Relaxed structures from a DFT study of interstitial O in amorphous In-Zn oxide (In:Zn = 5:1)

They can include metastable forms and reference structures, such as a clean host or a free molecule. Learned potentials proposed many of the starting structures, and made any amorphous part.

A periodic cell (In60O103Zn12), relaxed in r2SCAN:
175
Lattice="13.2354 0 0 0 13.2354 0 0 0 13.2354" pbc="T T T"
O 10.984 3.043 0.039
O 3.425 4.235 0.22
In 6.81 6.198 0.388
O 0.712 11.825 0.449
In 7.548 13.143 0.58
O 8.323 1.873 0.682
O 4.772 6.93 0.747
In 12.904 3.122 0.818
O 11.553 10.376 0.773
O 9.049 8.714 0.879
O 6.655 4.146 1.125
In 4.21 8.952 1.09
O 10.923 6.249 1.212
O 5.568 12.753 1.155
O 0.151 1.079 1.262
In 11.111 8.357 1.325
O 1.596 6.312 1.437
O 3.605 10.876 1.355
Zn 4.893 3.438 1.484
In 12.074 12.45 1.461
O 3.514 1.983 1.557
O 6.287 9.471 1.789
Zn 2.469 4.71 1.909
O 1.079 9.511 1.978
In 1.82 11.438 2.23
O 1.01 3.584 2.408
O 7.938 12.166 2.429
O 10.588 0.18 2.469
In 7.827 2.967 2.463
O 6.954 6.698 2.488
In 8.067 8.482 2.638
In 4.521 0.62 2.785
In 1.666 1.61 2.822
O 11.529 3.618 2.783
O 4.174 4.687 2.893
In 1.265 7.621 2.897
In 10.493 5.515 3.048
In 4.921 6.568 3.026
O 12.283 8.007 3.135
O 3.484 8.084 3.083
In 6.26 11.143 3.121
O 2.612 13.011 3.18
O 13.143 11.848 3.278
O 5.94 2.265 3.354
O 8.708 4.556 3.465
In 10.859 1.843 3.695
O 9.452 7.339 3.795
O 8.751 1.763 3.929
In 9.478 12.281 3.865
O 10.485 10.45 3.966
O 13.08 1.705 4.074
In 12.571 9.96 4.102
In 13.08 3.904 4.28
O 7.689 9.72 4.26
O 3.134 2.081 4.375
Zn 4.391 3.496 4.434
O 0.96 5.831 4.385
O 5.5 12.785 4.354
O 4.981 10.115 4.538
In 7.856 6.056 4.611
O 1.121 8.73 4.736
In 7.009 1.022 4.844
O 11.428 5.367 4.935
In 3.131 9.187 4.938
O 5.866 6.692 4.988
In 12.907 13.092 5.068
O 10.844 0.206 5.204
In 12.627 7.066 5.224
In 9.573 9.13 5.332
O 8.122 12.597 5.487
In 6.271 8.717 5.614
O 3.785 4.771 5.763
O 11.599 8.717 5.85
O 13.072 11.117 5.911
Zn 5.001 11.521 6.012
Zn 2.288 1.962 6.061
O 11.181 2.905 6.142
O 8.192 7.769 6.126
O 0.865 3.487 6.199
Zn 10.148 4.522 6.294
In 1.84 5.365 6.286
O 1.22 0.398 6.357
O 6.383 2.332 6.36
O 8.147 4.948 6.409
O 4.083 8.098 6.473
O 3.146 10.684 6.509
In 10.186 1.198 6.946
In 4.789 6.126 6.95
O 6.535 10.16 7.016
O 0.219 6.49 7.065
In 1.535 11.8 7.152
O 9.796 10.348 7.26
In 11.958 10.064 7.422
In 7.937 11.688 7.379
O 5.574 12.548 7.598
In 5.247 1.308 7.741
O 3.335 2.021 7.748
In 12.788 2.794 7.739
O 12.038 0.857 7.923
In 7.224 3.629 7.867
O 10.28 5.717 7.896
In 8.362 6.665 7.858
Zn 3.6 9.281 7.94
O 2.853 5.762 8.111
O 8.979 0.061 8.163
O 9.191 2.845 8.221
O 6.188 7.181 8.166
O 5.3 4.524 8.475
In 12.089 6.371 8.594
O 13.234 11.282 8.572
Zn 6.658 9.199 8.795
O 11.505 8.54 8.893
O 2.742 12.305 8.911
In 3.312 3.81 9.042
O 1.194 2.796 9.163
O 6.579 1.913 9.269
O 12.101 4.162 9.286
O 4.905 9.882 9.283
Zn 4.694 11.818 9.268
O 7.907 5.188 9.369
O 8.367 8.102 9.411
O 2.288 8.989 9.386
In 9.656 9.788 9.397
O 7.777 10.847 9.423
In 2.195 0.974 9.595
In 9.926 4.292 9.658
In 11.857 13 9.703
In 8.653 1.365 9.763
In 2.147 6.904 9.772
In 5.999 6.007 9.949
O 0.112 6.693 10.206
In 1.364 10.968 10.167
O 10.64 11.424 10.261
O 10.698 1.317 10.443
O 3.726 2.17 10.41
O 4.26 7.117 10.58
O 0.575 13.138 10.576
O 2.426 4.918 10.703
In 0.468 3.995 10.838
Zn 5.563 1.26 10.869
O 10.584 6.032 10.863
Zn 7.397 11.981 10.909
O 5.464 12.535 10.934
In 12.121 8.276 10.954
In 3.952 9.197 11.021
O 8.883 3.104 11.154
In 8.893 7.203 11.324
O 13.119 10.066 11.296
O 10.131 8.973 11.449
O 2.868 10.909 11.541
O 8.068 0.456 11.62
O 5.859 5.114 11.821
O 2.098 7.202 12.139
O 7.069 7.745 12.117
O 1.069 2.508 12.285
In 3.83 5.858 12.31
In 10.412 11.006 12.324
O 2.947 0.321 12.392
In 10.002 1.443 12.44
In 7.244 3.433 12.409
O 5.579 2.176 12.54
O 5.224 9.926 12.546
In 0.878 0.379 12.607
In 3.374 2.34 12.588
O 12.853 4.82 12.608
O 8.576 5.462 12.704
O 2.49 8.523 12.682
O 8.238 11.301 12.657
In 10.653 5.028 12.791
In 4.256 11.956 12.793
O 11.145 12.936 12.834
O 12.58 7.964 13.019
In 7.241 9.56 13.104
Zn 0.491 6.423 13.159
In 0.55 9.759 13.215

A periodic cell (In60O103Zn12), relaxed in HSE06:
175
Lattice="13.2354 0 0 0 13.2354 0 0 0 13.2354" pbc="T T T"
O 10.997 3.053 0.02
O 3.457 4.245 0.201
In 6.823 6.194 0.39
O 0.712 11.828 0.443
In 7.581 13.122 0.571
O 8.355 1.836 0.666
O 4.784 6.954 0.748
In 12.909 3.106 0.809
O 11.571 10.377 0.758
O 9.082 8.769 0.941
O 5.591 12.779 1.01
O 6.686 4.138 1.102
In 4.233 8.976 1.091
O 10.913 6.25 1.233
O 0.16 1.073 1.255
In 11.124 8.358 1.331
O 3.597 10.887 1.299
In 12.087 12.446 1.449
Zn 4.934 3.42 1.524
O 1.559 6.318 1.472
O 3.526 2.002 1.561
Zn 2.462 4.709 1.848
O 6.302 9.49 1.826
O 1.122 9.511 1.959
In 1.836 11.442 2.207
In 7.857 2.928 2.426
O 1.011 3.575 2.393
O 7.943 12.168 2.437
O 10.639 0.146 2.518
O 6.949 6.696 2.476
In 4.583 0.545 2.634
In 8.077 8.443 2.654
In 1.685 1.609 2.818
O 11.522 3.599 2.799
O 4.183 4.719 2.864
In 1.269 7.642 2.911
In 10.459 5.473 3.041
In 4.934 6.594 3.026
O 3.502 8.095 3.086
O 12.288 8.051 3.14
O 2.659 13.027 3.101
O 6.016 2.114 3.176
In 6.358 11.093 3.236
O 13.167 11.83 3.272
O 8.666 4.549 3.436
In 10.867 1.828 3.701
O 9.438 7.301 3.819
O 8.775 1.762 3.927
In 9.493 12.278 3.877
O 10.483 10.453 4.012
O 13.08 1.705 4.073
In 12.569 9.966 4.126
In 13.086 3.899 4.269
O 7.704 9.665 4.281
O 5.489 12.759 4.296
O 3.034 2.117 4.415
Zn 4.079 3.632 4.431
O 0.906 5.833 4.409
In 7.853 6.032 4.626
O 5.007 10.086 4.582
O 1.145 8.745 4.725
In 7 1.004 4.778
O 11.397 5.349 4.918
In 3.149 9.172 4.95
O 5.881 6.693 4.988
In 12.896 13.08 5.04
O 10.847 0.22 5.234
In 12.57 7.049 5.204
In 9.578 9.115 5.353
O 8.079 12.549 5.438
O 3.675 4.936 5.738
In 6.284 8.695 5.663
O 11.598 8.709 5.857
O 13.041 11.118 5.915
Zn 4.973 11.534 5.998
Zn 2.213 1.96 6.111
O 11.19 2.912 6.214
O 0.824 3.511 6.23
O 8.207 7.759 6.152
O 1.201 0.355 6.321
O 6.416 2.293 6.329
Zn 10.157 4.529 6.321
In 1.748 5.405 6.343
O 8.155 4.941 6.413
O 4.098 8.108 6.488
O 3.121 10.674 6.505
In 10.22 1.204 6.982
In 4.752 6.146 6.971
O 6.578 10.158 7.026
O 0.136 6.513 7.069
In 1.516 11.785 7.143
O 9.81 10.342 7.272
In 11.957 10.053 7.428
In 7.969 11.68 7.356
O 5.522 12.556 7.573
In 5.242 1.314 7.692
O 3.342 2.047 7.743
In 12.764 2.817 7.781
In 7.225 3.609 7.839
O 10.27 5.719 7.93
In 8.353 6.656 7.875
O 12.051 0.868 7.981
Zn 3.596 9.289 7.95
O 8.951 0.083 8.128
O 2.814 5.765 8.14
O 9.186 2.846 8.244
O 6.184 7.166 8.164
O 5.273 4.518 8.438
In 12.064 6.38 8.638
O 0.026 11.235 8.567
Zn 6.678 9.219 8.806
O 11.492 8.554 8.908
O 2.712 12.328 8.891
In 3.292 3.808 9.053
O 6.563 1.914 9.225
O 1.185 2.786 9.174
Zn 4.668 11.818 9.249
O 12.101 4.172 9.326
O 7.877 5.161 9.342
O 4.915 9.879 9.284
O 8.37 8.093 9.429
O 2.305 8.969 9.4
In 9.662 9.786 9.409
O 7.813 10.856 9.414
In 2.184 0.975 9.6
In 9.903 4.294 9.67
In 11.862 13.006 9.744
In 8.637 1.364 9.755
In 2.142 6.903 9.81
In 5.98 5.971 9.915
O 0.103 6.744 10.213
In 1.384 10.959 10.157
O 10.684 11.402 10.278
O 3.696 2.169 10.411
O 10.672 1.298 10.45
O 4.271 7.106 10.582
O 0.577 13.136 10.597
O 2.413 4.918 10.709
Zn 5.561 1.265 10.841
In 0.477 3.978 10.86
O 10.561 6.013 10.869
Zn 7.384 11.977 10.9
O 5.463 12.542 10.896
In 12.133 8.323 10.956
In 3.977 9.187 11.018
O 8.867 3.103 11.15
In 8.904 7.215 11.34
O 13.174 10.062 11.308
O 10.142 8.976 11.456
O 2.93 10.926 11.465
O 8.066 0.45 11.59
O 5.883 5.148 11.809
O 2.129 7.214 12.163
O 7.127 7.77 12.194
O 1.075 2.505 12.297
In 3.861 5.875 12.317
In 10.398 11.011 12.337
O 2.971 0.333 12.417
In 9.992 1.458 12.431
In 7.241 3.455 12.389
O 5.584 2.22 12.484
O 5.244 9.907 12.546
In 0.923 0.381 12.619
In 3.403 2.348 12.593
O 12.865 4.819 12.614
O 8.594 5.474 12.709
O 2.504 8.52 12.662
O 8.24 11.296 12.656
In 4.276 11.948 12.742
In 10.668 5.041 12.799
O 11.078 12.934 12.875
O 12.573 7.97 13.018
Zn 0.497 6.435 13.16
In 7.25 9.578 13.158
In 0.535 9.758 13.234

A periodic cell (In60O103Zn12, charge -1, net moment 1 μB), relaxed in r2SCAN:
175
Lattice="13.2354 0 0 0 13.2354 0 0 0 13.2354" pbc="T T T"
O 10.962 2.99 0.01
O 3.329 4.299 0.122
In 6.752 6.2 0.331
Zn 0.093 6.351 0.311
O 0.749 11.587 0.488
O 8.313 1.87 0.642
In 7.593 13.125 0.583
In 12.905 3.018 0.714
O 4.745 6.962 0.715
O 9.051 8.536 0.805
O 11.271 10.43 0.849
O 5.569 12.93 1.038
O 6.608 4.139 1.088
O 0.098 0.981 1.192
O 11.22 6.218 1.162
In 4.218 8.968 1.216
Zn 4.806 3.516 1.331
In 11.15 8.408 1.286
O 2.051 9.211 1.324
O 1.634 6.36 1.354
In 12.072 12.333 1.415
O 3.447 2.05 1.463
O 3.997 11.003 1.72
O 6.35 9.419 1.768
Zn 2.367 4.689 1.893
O 0.915 3.531 2.337
In 1.898 11.22 2.295
O 10.43 13.228 2.323
In 7.734 2.956 2.423
O 6.987 6.675 2.442
O 7.775 12.079 2.415
In 8.101 8.476 2.613
In 4.435 0.712 2.738
O 11.435 3.505 2.743
In 1.579 1.572 2.762
O 4.109 4.668 2.821
In 1.484 7.773 2.829
In 10.466 5.424 2.91
In 5.913 11.205 2.882
In 5.001 6.47 3.048
O 12.555 8.155 3.037
O 2.554 13.019 2.96
O 3.668 8.015 3.162
O 13.09 11.885 3.224
O 5.885 2.287 3.367
O 8.675 4.535 3.379
In 10.753 1.676 3.454
O 9.56 7.296 3.684
O 8.675 1.715 3.834
In 9.353 12.131 3.808
O 1.538 9.82 3.884
O 12.988 1.626 3.984
O 10.506 10.407 3.964
O 0.858 5.544 4.147
In 12.59 10.031 4.128
O 3.106 2.05 4.286
O 7.815 9.63 4.289
O 5.392 12.822 4.296
Zn 4.364 3.48 4.365
In 12.883 3.726 4.384
O 5.06 10.115 4.546
In 7.933 6.037 4.589
In 6.964 0.964 4.789
O 11.338 5.337 4.826
O 5.948 6.646 4.991
In 3.187 9.14 4.961
In 12.86 13.072 5.047
O 10.78 0.209 5.113
In 12.631 6.954 5.09
O 1.579 7.478 5.068
In 9.648 9.047 5.316
O 8.063 12.536 5.446
In 6.351 8.71 5.577
O 3.801 4.782 5.687
O 11.739 8.678 5.778
O 13.05 11.117 5.924
Zn 5.009 11.542 5.929
Zn 2.308 1.943 6.007
In 1.844 5.423 6.136
O 8.296 7.663 6.1
O 1.262 0.343 6.233
O 11.291 2.957 6.158
O 0.927 3.435 6.164
O 6.393 2.253 6.345
Zn 10.167 4.522 6.281
O 8.176 4.875 6.365
O 4.25 8.134 6.485
O 3.193 10.669 6.526
In 10.24 1.21 6.893
O 0.008 6.131 6.938
In 4.794 6.111 6.928
O 6.626 10.062 7.068
In 1.571 11.785 7.099
O 9.841 10.281 7.227
In 7.969 11.636 7.346
In 11.987 10.025 7.418
O 5.583 12.499 7.554
In 5.232 1.266 7.725
O 3.32 1.97 7.717
In 12.838 2.831 7.738
In 7.228 3.571 7.806
O 12.094 0.859 7.869
O 10.263 5.664 7.913
In 8.351 6.601 7.862
Zn 3.706 9.292 7.932
O 2.811 5.783 8.037
O 9.036 0.017 8.089
O 9.207 2.786 8.168
O 6.228 7.098 8.171
O 5.274 4.452 8.415
O 0.018 11.301 8.523
In 12.08 6.329 8.587
Zn 6.688 9.12 8.823
O 11.524 8.506 8.86
O 2.78 12.271 8.931
In 3.263 3.823 8.982
O 6.583 1.839 9.248
O 1.216 2.785 9.159
O 2.292 9.033 9.245
Zn 4.76 11.769 9.227
O 12.1 4.126 9.322
O 7.892 5.071 9.321
O 8.401 8.05 9.413
In 9.672 9.747 9.367
O 4.947 9.838 9.37
O 7.808 10.825 9.422
In 2.2 0.951 9.613
In 9.922 4.24 9.635
In 11.889 12.978 9.649
In 8.66 1.306 9.7
In 2.155 6.953 9.764
In 5.991 5.877 9.938
In 1.416 10.936 10.072
O 0.116 6.7 10.17
O 10.662 11.4 10.201
O 10.701 1.29 10.37
O 3.716 2.175 10.373
O 4.306 7.006 10.471
O 0.598 13.082 10.559
O 2.388 4.952 10.663
In 0.484 3.999 10.834
Zn 5.538 1.231 10.854
O 10.566 6.003 10.853
In 12.148 8.264 10.944
Zn 7.398 11.95 10.9
O 5.45 12.492 10.93
In 3.958 9.059 11.049
O 8.887 3.074 11.141
O 13.146 10.059 11.202
In 8.913 7.217 11.37
O 10.169 8.962 11.422
O 8.106 0.419 11.581
O 2.723 10.693 11.726
O 5.888 5.09 11.841
O 2.37 7.821 11.938
O 7.042 7.757 12.056
O 1.048 2.415 12.228
O 2.948 0.255 12.32
In 3.595 6.05 12.345
In 10.434 11.009 12.266
In 10.012 1.394 12.373
In 7.218 3.412 12.374
O 5.529 2.193 12.488
In 3.311 2.345 12.529
In 0.884 0.19 12.624
O 12.834 4.772 12.591
O 5.145 9.902 12.602
O 8.232 11.271 12.643
In 10.635 4.967 12.746
O 11.255 12.929 12.73
O 8.611 5.501 12.766
In 1.099 9.54 12.809
In 4.275 11.939 12.824
O 12.671 8.068 13.015
In 7.234 9.53 13.09

A periodic cell (In60O103Zn12, charge -1, net moment 1 μB), relaxed in HSE06:
175
Lattice="13.2354 0 0 0 13.2354 0 0 0 13.2354" pbc="T T T"
O 10.96 2.993 0.038
O 3.327 4.316 0.092
In 6.757 6.205 0.321
Zn 0.06 6.333 0.328
O 0.754 11.573 0.482
In 7.589 13.117 0.585
O 8.302 1.85 0.653
In 12.93 2.984 0.65
O 4.747 6.973 0.694
O 9.073 8.577 0.848
O 11.284 10.428 0.83
O 5.574 12.925 1.028
O 6.616 4.137 1.066
O 0.099 0.958 1.153
O 11.207 6.209 1.186
In 4.23 8.97 1.209
Zn 4.801 3.556 1.318
In 11.164 8.413 1.274
O 2.069 9.219 1.309
O 1.587 6.365 1.391
In 12.069 12.327 1.401
O 3.462 2.08 1.454
O 4.001 10.996 1.716
O 6.353 9.43 1.777
Zn 2.346 4.691 1.871
O 0.892 3.51 2.275
In 1.903 11.224 2.284
In 7.719 2.961 2.419
O 6.968 6.686 2.411
O 7.777 12.07 2.409
O 10.465 13.199 2.387
In 8.095 8.455 2.622
In 4.432 0.736 2.719
In 1.568 1.585 2.748
O 11.396 3.497 2.827
O 4.099 4.701 2.805
In 1.483 7.81 2.812
In 10.449 5.411 2.934
In 5.904 11.224 2.86
O 2.555 13.042 2.889
In 5.006 6.486 3.046
O 12.554 8.182 3.025
O 3.679 8.027 3.152
O 13.097 11.865 3.206
O 5.88 2.293 3.362
O 8.637 4.553 3.364
In 10.733 1.664 3.478
O 9.534 7.271 3.705
O 8.656 1.716 3.813
In 9.344 12.11 3.813
O 1.56 9.823 3.879
O 12.999 1.623 3.978
O 10.509 10.414 4.007
In 12.589 10.028 4.125
O 0.837 5.511 4.21
O 3.077 2.057 4.278
Zn 4.317 3.5 4.34
O 7.839 9.594 4.297
O 5.393 12.843 4.264
In 12.857 3.709 4.414
O 5.093 10.136 4.545
In 7.936 6.034 4.616
In 6.966 0.968 4.779
O 11.325 5.347 4.848
In 3.228 9.172 4.928
O 5.965 6.666 4.977
O 1.554 7.451 5.011
In 12.854 13.056 5.007
O 10.792 0.236 5.149
In 12.631 6.939 5.102
In 9.659 9.022 5.317
O 8.056 12.531 5.435
In 6.372 8.722 5.583
O 3.79 4.812 5.676
O 11.746 8.666 5.774
O 13.034 11.113 5.91
Zn 5.013 11.568 5.915
Zn 2.28 1.924 6.006
O 8.306 7.662 6.126
O 1.243 0.312 6.206
O 11.299 2.96 6.213
O 0.904 3.421 6.191
In 1.827 5.391 6.157
Zn 10.179 4.532 6.315
O 6.426 2.237 6.354
O 8.185 4.875 6.379
O 4.248 8.141 6.454
O 3.183 10.671 6.511
In 10.275 1.208 6.938
In 4.782 6.123 6.916
O 0.023 6.166 6.96
O 6.653 10.076 7.063
In 1.557 11.773 7.082
O 9.857 10.274 7.237
In 8.016 11.628 7.333
In 11.99 10.015 7.409
O 5.543 12.52 7.546
In 5.237 1.282 7.716
O 3.33 1.981 7.705
In 12.833 2.832 7.772
In 7.24 3.566 7.806
O 12.099 0.868 7.947
O 10.264 5.674 7.949
In 8.348 6.601 7.877
Zn 3.71 9.291 7.915
O 2.814 5.775 8.036
O 9.024 0.035 8.087
O 9.211 2.79 8.201
O 6.221 7.083 8.157
O 5.268 4.441 8.402
O 0.048 11.256 8.503
In 12.084 6.333 8.597
Zn 6.704 9.142 8.819
O 11.523 8.513 8.864
O 2.753 12.281 8.922
In 3.263 3.812 8.977
O 6.579 1.84 9.24
O 1.219 2.777 9.163
O 2.317 9.014 9.245
Zn 4.742 11.771 9.213
O 12.109 4.131 9.339
O 7.88 5.066 9.311
O 8.403 8.05 9.42
In 9.687 9.741 9.374
O 4.95 9.838 9.362
O 7.842 10.832 9.412
In 2.182 0.949 9.608
In 9.915 4.248 9.65
In 8.652 1.311 9.711
In 11.88 12.987 9.711
In 2.158 6.948 9.762
In 5.977 5.857 9.908
In 1.432 10.918 10.054
O 0.117 6.733 10.159
O 10.695 11.378 10.228
O 10.675 1.28 10.407
O 3.694 2.158 10.367
O 4.316 7 10.465
O 2.384 4.952 10.64
O 0.599 13.074 10.58
Zn 5.533 1.221 10.846
In 0.498 3.998 10.831
O 10.548 5.973 10.872
In 12.158 8.287 10.942
Zn 7.385 11.946 10.893
O 5.44 12.483 10.921
In 3.966 9.057 11.036
O 8.874 3.085 11.157
O 13.195 10.038 11.193
In 8.921 7.216 11.37
O 10.177 8.952 11.422
O 8.085 0.421 11.572
O 2.737 10.69 11.707
O 5.911 5.111 11.822
O 2.396 7.817 11.93
O 7.079 7.774 12.089
O 1.068 2.405 12.207
In 3.622 6.06 12.327
In 10.391 11.009 12.285
O 2.983 0.253 12.356
In 9.981 1.414 12.393
In 7.202 3.423 12.362
O 5.522 2.218 12.457
In 3.323 2.348 12.525
In 0.944 0.16 12.635
O 12.829 4.758 12.575
O 5.145 9.893 12.599
O 8.208 11.266 12.642
In 10.628 4.964 12.768
O 8.623 5.527 12.779
In 1.123 9.525 12.798
In 4.291 11.923 12.818
O 11.148 12.924 12.777
O 12.673 8.063 13.008
In 7.237 9.531 13.117

A periodic cell (In60O103Zn12, charge -1, net moment 1 μB), relaxed in HSE06:
175
Lattice="13.2354 0 0 0 13.2354 0 0 0 13.2354" pbc="T T T"
O 3.327 4.289 0.013
O 10.999 2.979 0.059
In 6.741 6.182 0.319
Zn 0.074 6.31 0.342
O 0.751 11.585 0.445
In 12.997 2.984 0.596
In 7.595 13.143 0.569
O 8.286 1.893 0.653
O 4.734 6.978 0.704
O 9.08 8.58 0.845
O 11.304 10.427 0.809
O 5.585 12.928 1.028
O 0.123 0.954 1.136
O 6.504 4.135 1.102
O 11.223 6.202 1.203
In 11.168 8.409 1.246
In 4.255 8.995 1.193
O 2.089 9.284 1.265
Zn 4.618 3.703 1.364
In 12.069 12.341 1.377
O 3.448 2.076 1.459
O 1.57 6.364 1.459
O 4.007 11.02 1.699
O 6.361 9.446 1.769
In 1.905 11.284 2.233
O 0.833 3.492 2.292
In 7.662 2.99 2.427
O 6.959 6.696 2.403
O 7.787 12.079 2.388
O 10.458 13.194 2.365
Zn 2.087 4.889 2.546
In 8.096 8.454 2.615
In 4.442 0.76 2.706
In 1.572 1.592 2.739
In 1.471 7.937 2.728
In 5.91 11.252 2.838
O 11.349 3.507 2.876
O 3.998 4.766 2.913
O 2.568 13.053 2.931
In 10.438 5.416 2.953
In 4.999 6.523 3.03
O 12.551 8.213 2.986
O 3.672 8.072 3.134
O 13.097 11.867 3.178
O 5.852 2.324 3.422
O 8.614 4.563 3.369
In 10.707 1.662 3.453
O 9.523 7.267 3.711
O 8.625 1.711 3.779
In 9.336 12.112 3.804
O 1.552 9.895 3.871
O 12.984 1.608 3.966
O 10.489 10.411 3.997
In 12.557 10.04 4.107
O 5.399 12.861 4.249
O 3.043 2.109 4.278
O 0.922 5.415 4.306
O 7.843 9.582 4.296
Zn 4.385 3.474 4.389
In 12.84 3.688 4.423
O 5.119 10.159 4.535
In 7.922 6.034 4.627
In 6.969 0.971 4.791
O 11.356 5.375 4.862
O 1.48 7.846 4.918
In 3.258 9.218 4.917
O 5.953 6.666 4.97
In 12.841 13.056 4.996
O 10.771 0.234 5.127
In 12.704 6.935 5.063
In 9.661 9 5.31
O 8.053 12.526 5.436
In 6.374 8.722 5.583
O 3.817 4.755 5.736
O 11.746 8.64 5.747
O 13.014 11.112 5.888
Zn 5.037 11.583 5.907
Zn 2.286 1.881 6.005
O 8.296 7.656 6.134
O 1.234 0.29 6.2
O 11.286 2.951 6.218
O 0.871 3.341 6.239
In 1.836 5.221 6.233
Zn 10.185 4.533 6.313
O 6.433 2.245 6.359
O 8.194 4.875 6.386
O 4.263 8.138 6.44
O 3.204 10.678 6.506
In 10.253 1.196 6.921
In 4.788 6.124 6.928
O 0.134 6.258 6.94
O 6.657 10.07 7.067
In 1.554 11.749 7.062
O 9.861 10.256 7.231
In 8.025 11.616 7.335
In 11.994 9.986 7.385
O 5.556 12.519 7.542
In 5.247 1.28 7.715
O 3.337 1.968 7.699
In 12.806 2.768 7.801
In 7.251 3.566 7.819
O 12.075 0.815 7.925
O 10.286 5.68 7.941
In 8.358 6.597 7.885
Zn 3.721 9.278 7.905
O 2.838 5.756 8.044
O 9.017 0.032 8.089
O 9.223 2.791 8.208
O 6.222 7.074 8.175
O 5.285 4.431 8.426
In 12.117 6.336 8.54
O 0.061 11.213 8.476
O 11.526 8.493 8.848
Zn 6.712 9.13 8.822
O 2.761 12.262 8.906
In 3.291 3.79 9
O 6.602 1.83 9.229
O 1.217 2.744 9.162
O 2.335 8.992 9.241
Zn 4.749 11.753 9.198
O 12.117 4.132 9.317
O 7.902 5.067 9.313
O 8.408 8.037 9.433
In 9.697 9.72 9.369
O 4.956 9.822 9.358
O 7.854 10.818 9.409
In 2.194 0.929 9.593
In 8.67 1.316 9.716
In 9.927 4.254 9.66
In 11.875 12.969 9.709
In 2.163 6.932 9.755
In 5.986 5.849 9.928
In 1.437 10.899 10.031
O 0.118 6.715 10.132
O 10.69 11.366 10.22
O 3.713 2.13 10.35
O 10.698 1.288 10.397
O 4.313 6.978 10.504
O 2.368 4.943 10.611
O 0.602 13.048 10.553
Zn 5.553 1.195 10.811
In 0.5 3.991 10.809
O 10.55 5.959 10.901
In 12.156 8.249 10.934
Zn 7.406 11.938 10.887
O 5.459 12.459 10.905
In 3.966 9.041 11.03
O 8.89 3.084 11.175
O 13.185 10.015 11.155
In 8.924 7.196 11.393
O 10.187 8.935 11.424
O 8.118 0.409 11.581
O 2.74 10.681 11.686
O 5.972 5.081 11.821
O 2.372 7.814 11.935
O 7.08 7.761 12.096
O 1.069 2.384 12.166
O 2.995 0.248 12.344
In 10.392 11.004 12.276
In 10.001 1.43 12.387
O 5.555 2.143 12.431
In 7.193 3.388 12.402
In 3.56 6.061 12.366
In 3.375 2.338 12.52
In 0.951 0.17 12.602
O 12.841 4.762 12.558
O 5.152 9.89 12.588
O 8.216 11.259 12.635
In 10.633 4.945 12.795
O 8.635 5.519 12.837
In 1.111 9.538 12.763
In 4.309 11.928 12.795
O 11.153 12.925 12.756
O 12.694 8.045 13.003
In 7.248 9.526 13.107
